Relaxed surfaces of RhB (I41md)

Miller indices refer to the conventional cell with roughly a = 2.8 Å, c = 10.2 Å. A slab's termination, or an adsorbate's site, needn't be the most stable one. Unless it was free, the lattice is the bulk crystal's, which may come from another functional.

A (116) slab (32 B and 32 Rh atoms), relaxed in r2SCAN with the first 24 atoms held:
64
Lattice="7.8952 0 0 0 7.9827 0 0 0 24.7477" pbc="T T F"
Rh 4.274 0.998 10.454
Rh 0.326 1.996 10.454
Rh 4.274 4.989 10.454
Rh 0.326 5.987 10.454
B 2.175 0.998 11.073
B 6.122 1.996 11.073
B 2.175 4.989 11.073
B 6.122 5.987 11.073
Rh 6.708 0 11.754
Rh 2.761 2.994 11.754
Rh 6.708 3.991 11.754
Rh 2.761 6.985 11.754
B 4.609 0 12.374
B 0.661 2.994 12.374
B 4.609 3.991 12.374
B 0.661 6.985 12.374
Rh 1.247 0.998 13.055
Rh 5.195 1.996 13.055
Rh 1.247 4.989 13.055
Rh 5.195 5.987 13.055
B 7.043 0.998 13.675
B 3.096 1.996 13.675
B 7.043 4.989 13.675
B 3.096 5.987 13.675
Rh 7.362 1.023 7.966
Rh 3.414 1.97 7.966
Rh 7.359 4.948 7.995
Rh 3.411 6.028 7.995
B 5.36 1.003 8.233
B 1.412 1.991 8.233
B 0.005 3.002 8.267
B 3.952 7.974 8.267
B 5.269 4.978 8.381
B 1.321 5.998 8.381
Rh 1.814 0.051 9.126
Rh 5.762 2.942 9.126
Rh 1.81 4.009 9.124
Rh 5.758 6.967 9.124
B 3.665 3.045 9.64
B 7.612 7.931 9.64
B 7.602 4.044 9.791
B 3.654 6.933 9.791
Rh 7.653 2.996 14.299
Rh 3.693 3.978 14.324
Rh 7.64 6.998 14.324
Rh 3.705 7.98 14.299
B 5.53 3.022 14.993
B 1.609 3.937 15.048
B 5.557 7.039 15.048
B 1.582 7.955 14.993
Rh 6.228 5.044 15.635
Rh 2.281 5.932 15.635
Rh 6.165 1.07 15.663
Rh 2.217 1.923 15.663
B 4.076 5.031 16.35
B 0.129 5.945 16.35
B 4.035 1.136 16.505
B 0.087 1.857 16.505
B 6.673 3.053 16.586
B 2.725 7.923 16.586
Rh 4.665 3.097 16.839
Rh 0.619 3.95 16.8
Rh 4.567 7.026 16.8
Rh 0.717 7.879 16.839

A (116) slab (16 B and 16 Rh atoms), relaxed in r2SCAN with the first 12 atoms held:
32
Lattice="3.9913 0 0 0 7.8952 0 0 0 24.0661" pbc="T T F"
B 1.996 1.254 10.391
B 2.994 5.201 10.391
Rh 0 1.84 11.073
Rh 0.998 5.787 11.073
B 0.998 3.688 11.692
B 0 7.636 11.692
Rh 1.996 0.326 12.374
Rh 2.994 4.274 12.374
B 2.994 2.175 12.993
B 1.996 6.122 12.993
Rh 0.998 2.761 13.675
Rh 0 6.708 13.675
Rh 2.981 2.419 7.349
Rh 2.009 6.366 7.349
B 3.001 0.346 7.772
B 1.988 4.294 7.772
Rh 1.046 0.856 8.525
Rh 3.943 4.803 8.525
B 0.017 2.736 8.989
B 0.981 6.684 8.989
Rh 1.953 3.338 9.819
Rh 3.036 7.285 9.819
B 0.965 0.667 14.288
B 0.033 4.614 14.288
Rh 2.966 1.307 15.057
Rh 2.024 5.254 15.057
B 0.954 1.779 15.915
B 2.034 3.126 15.876
B 0.044 5.727 15.915
B 2.956 7.074 15.876
Rh 3.969 3.703 16.123
Rh 1.02 7.65 16.123

A (112) slab (28 B and 28 Rh atoms), relaxed in r2SCAN with the first 20 atoms held:
56
Lattice="5.5202 0 0 0 7.9827 0 0 0 27.3648" pbc="T T F"
Rh 3.353 1.996 11.216
Rh 0.592 2.994 11.216
Rh 3.353 5.987 11.216
Rh 0.592 6.985 11.216
B 1.793 1.996 12.752
B 4.553 2.994 12.752
B 1.793 5.987 12.752
B 4.553 6.985 12.752
Rh 2.631 0 13.077
Rh 5.391 0.998 13.077
Rh 2.631 3.991 13.077
Rh 5.391 4.989 13.077
B 1.072 0 14.613
B 3.832 0.998 14.613
B 1.072 3.991 14.613
B 3.832 4.989 14.613
Rh 1.91 1.996 14.938
Rh 4.67 2.994 14.938
Rh 1.91 5.987 14.938
Rh 4.67 6.985 14.938
B 1.33 1.052 7.253
B 4.09 3.939 7.256
Rh 4.494 5.881 7.523
Rh 1.731 7.093 7.52
Rh 4.97 2.119 7.604
Rh 2.21 2.87 7.604
B 3.072 6.136 8.891
B 0.313 6.837 8.894
B 3.352 1.951 8.978
B 0.592 3.039 8.977
Rh 4.066 0.032 9.385
Rh 1.315 0.975 9.436
Rh 4.075 4.014 9.436
Rh 1.306 4.958 9.384
B 5.27 0.98 10.871
B 2.509 4.01 10.871
B 5.302 5.009 10.87
B 2.542 7.962 10.869
B 0.386 1.913 16.518
B 3.117 2.972 16.498
B 0.356 6.009 16.498
B 3.145 7.067 16.516
Rh 3.991 1.043 16.734
Rh 1.23 7.938 16.735
Rh 1.185 3.947 16.798
Rh 3.944 5.032 16.799
B 5.17 3.946 18.334
B 2.41 5.036 18.334
Rh 3.27 3.083 18.529
Rh 0.51 5.899 18.527
Rh 0.356 1.902 18.627
Rh 3.12 7.082 18.625
B 3.98 1.102 19.143
B 2.309 1.164 19.092
B 5.07 7.816 19.088
B 1.22 7.881 19.146

A (114) slab (14 B and 14 Rh atoms), relaxed in r2SCAN with the first 12 atoms held:
28
Lattice="3.9913 0 0 1.9957 6.5131 0 0 0 24.8284" pbc="T T F"
Rh 1.996 4.064 10.324
B 2.994 5.999 10.562
Rh 2.994 0.196 11.113
B 1.996 2.131 11.35
Rh 3.991 2.841 11.901
B 4.989 4.776 12.139
Rh 2.994 5.486 12.69
B 3.991 0.908 12.927
Rh 1.996 1.618 13.478
B 2.994 3.553 13.716
Rh 4.989 4.264 14.267
B 3.991 6.198 14.504
Rh 3.965 0.008 7.374
B 1.921 0.764 7.575
Rh 2.923 2.722 7.995
B 1.933 4.597 8.146
Rh 3.923 5.248 8.787
B 3.073 0.778 8.996
Rh 1.052 1.4 9.571
B 3.973 3.28 9.668
Rh 4.017 0.425 15.004
B 0.968 2.33 15.294
Rh 2.953 3.147 15.861
B 2.092 5.063 16.546
Rh 4.037 5.728 16.498
B 4.931 3.758 16.677
B 2.92 1.074 16.929
Rh 0.915 1.775 17.24

A (103) slab (28 B and 28 Rh atoms), relaxed in r2SCAN with the first 26 atoms held:
56
Lattice="5.6446 0 0 -1.4112 6.6642 0 0 0 29.5978" pbc="T T F"
B 1.411 6.357 11.529
B 4.233 6.357 11.529
Rh 0 3.27 12.645
Rh 2.822 3.27 12.645
B 1.411 1.68 13.164
B 4.233 1.68 13.164
Rh 0 6.154 13.19
Rh 2.822 6.154 13.19
B 1.411 4.564 13.709
B 4.233 4.564 13.709
Rh 0 1.478 14.825
Rh 2.822 1.478 14.825
B 0 6.551 15.344
B 2.822 6.551 15.344
Rh 0 4.361 15.37
Rh 2.822 4.361 15.37
B 1.411 2.771 15.889
B 4.233 2.771 15.889
Rh 1.411 6.349 17.005
Rh 4.233 6.349 17.005
Rh 0 2.569 17.55
Rh 2.822 2.569 17.55
B 0 4.758 17.524
B 2.822 4.758 17.524
B 1.411 0.978 18.068
B 4.233 0.978 18.068
B -0.001 1.854 7.784
Rh 1.373 0.336 8.395
Rh 4.261 0.33 8.391
B 1.425 5.302 8.691
B 4.225 5.347 8.697
Rh 1.4 3.165 8.843
Rh 4.244 3.164 8.837
B 2.823 1.654 9.275
B -0.004 1.571 9.55
Rh 0.004 5.093 10.448
Rh 2.817 5.078 10.443
B 1.398 3.468 10.909
B 4.246 3.463 10.9
Rh 1.424 1.28 11.093
Rh 4.217 1.272 11.096
Rh 1.414 4.549 19.176
Rh 4.221 4.543 19.165
Rh -0.033 0.793 19.642
Rh 2.797 0.804 19.719
B 0.006 2.967 19.792
B 2.86 2.961 19.866
B 0 5.856 20.237
B 2.788 5.819 20.299
Rh 1.404 2.683 21.38
Rh 4.359 2.768 21.416
B 1.562 0.594 21.73
Rh 1.36 5.641 21.83
Rh 4.255 5.749 21.799
B -0.091 1.199 21.916
B 0.016 4.155 22.172
